Relaxed crystal structures

SrCaSi (Pnma), no spin, relaxed in r2SCAN:
{"group": "Pnma", "cell": {"a": 8.096, "b": 4.933, "c": 9.102}, "sites": [["Sr", "4c", 0.0215, 0.25, 0.1793], ["Ca", "4c", 0.1475, 0.25, 0.5742], ["Si", "4c", 0.268, 0.25, 0.8949]]}

LiSrBi (Pnma), relaxed in r2SCAN:
{"group": "Pnma", "cell": {"a": 8.193, "b": 4.912, "c": 8.659}, "sites": [["Li", "4c", 0.1578, 0.25, 0.0745], ["Sr", "4c", 0.0047, 0.25, 0.707], ["Bi", "4c", 0.2756, 0.25, 0.4057]]}

DyAsTe (Pnma), relaxed in r2SCAN:
{"group": "Pnma", "cell": {"a": 7.534, "b": 4.049, "c": 9.917}, "sites": [["Dy", "4c", 0.2314, 0.25, 0.1583], ["As", "4c", 0.0958, 0.25, 0.4607], ["Te", "4c", 0.0846, 0.25, 0.8511]]}

LiCaBi (Pnma), relaxed in r2SCAN:
{"group": "Pnma", "cell": {"a": 7.793, "b": 4.707, "c": 8.511}, "sites": [["Li", "4c", 0.1496, 0.25, 0.071], ["Ca", "4c", 0.0122, 0.25, 0.7011], ["Bi", "4c", 0.2673, 0.25, 0.3986]]}
